Relaxed structures: Ag(001) on N-ended Ti3AlN(001) (antiperovskite structure)

The metal film is strained to fit the substrate, and the learned potential PET-MAD placed it. DFT then relaxed the substrate's upper half and the film's two nearest planes, with the rest of the film rigid.

The substrate's slab alone (10 Al, 10 N and 30 Ti atoms), relaxed in r2SCAN+rVV10:
50
Lattice="4.1047 8.2094 0 -8.2094 4.1047 0 0 0 25.914" pbc="T T F"
Al 0 0.001 5.521
Ti -2.053 2.053 5.5
Al -4.104 4.105 5.521
Al 0 4.105 5.521
Ti -6.157 6.157 5.5
Ti -2.053 6.157 5.5
Ti 2.052 6.157 5.5
Al -4.104 8.21 5.521
Al 0 8.21 5.521
Ti -2.053 10.262 5.5
Ti -4.105 2.052 7.528
N -2.052 2.052 7.528
Ti 0 2.052 7.528
Ti -6.157 4.105 7.528
Ti -2.052 4.105 7.528
Ti 2.052 4.105 7.528
N -6.157 6.157 7.528
Ti -4.105 6.157 7.528
N -2.052 6.157 7.528
Ti 0 6.157 7.528
N 2.052 6.157 7.528
Ti -2.052 8.209 7.528
Ti 2.052 8.209 7.528
Ti -4.105 10.262 7.528
N -2.052 10.262 7.528
Al 0 0 9.596
Ti -2.053 2.052 9.572
Al -4.105 4.105 9.596
Al 0 4.105 9.596
Ti -6.157 6.157 9.572
Ti -2.053 6.157 9.572
Ti 2.052 6.157 9.572
Al -4.105 8.209 9.596
Al 0 8.209 9.596
Ti -2.053 10.262 9.572
Ti -4.105 2.052 11.461
Ti 0 2.052 11.461
Ti -6.158 4.104 11.46
Ti -2.053 4.104 11.46
Ti 2.052 4.105 11.46
Ti -4.105 6.157 11.461
Ti 0 6.157 11.461
Ti -2.053 8.209 11.46
Ti 2.052 8.209 11.46
Ti -4.105 10.262 11.461
N -2.053 2.052 11.779
N -6.157 6.157 11.779
N -2.053 6.157 11.779
N 2.052 6.157 11.779
N -2.053 10.261 11.779

The strained film alone (40 Ag atoms), relaxed in r2SCAN+rVV10:
40
Lattice="4.1047 8.2094 0 -8.2094 4.1047 0 0 0 25.914" pbc="T T F"
Ag 1.12 2.963 14.042
Ag -1.753 3.373 14.042
Ag -4.626 3.784 14.042
Ag -7.5 4.194 14.042
Ag 1.531 5.836 14.042
Ag -1.343 6.247 14.042
Ag -4.216 6.657 14.042
Ag 1.941 8.709 14.042
Ag -0.932 9.12 14.042
Ag -3.805 9.53 14.042
Ag -0.521 1.732 16.032
Ag -3.394 2.142 16.032
Ag -0.111 4.605 16.032
Ag -2.984 5.016 16.032
Ag -5.857 5.426 16.032
Ag 3.173 7.068 16.032
Ag 0.3 7.479 16.032
Ag -2.573 7.889 16.032
Ag -5.447 8.299 16.032
Ag -2.163 10.762 16.032
Ag 1.122 2.965 18.072
Ag -1.751 3.375 18.072
Ag -4.624 3.786 18.072
Ag -7.497 4.196 18.072
Ag 1.533 5.838 18.072
Ag -1.34 6.249 18.072
Ag -4.214 6.659 18.072
Ag 1.943 8.712 18.072
Ag -0.93 9.122 18.072
Ag -3.803 9.532 18.072
Ag -0.519 1.733 20.11
Ag -3.393 2.144 20.11
Ag -0.109 4.607 20.11
Ag -2.982 5.017 20.11
Ag -5.855 5.428 20.11
Ag 3.175 7.07 20.11
Ag 0.302 7.48 20.11
Ag -2.572 7.891 20.11
Ag -5.445 8.301 20.11
Ag -2.161 10.764 20.11
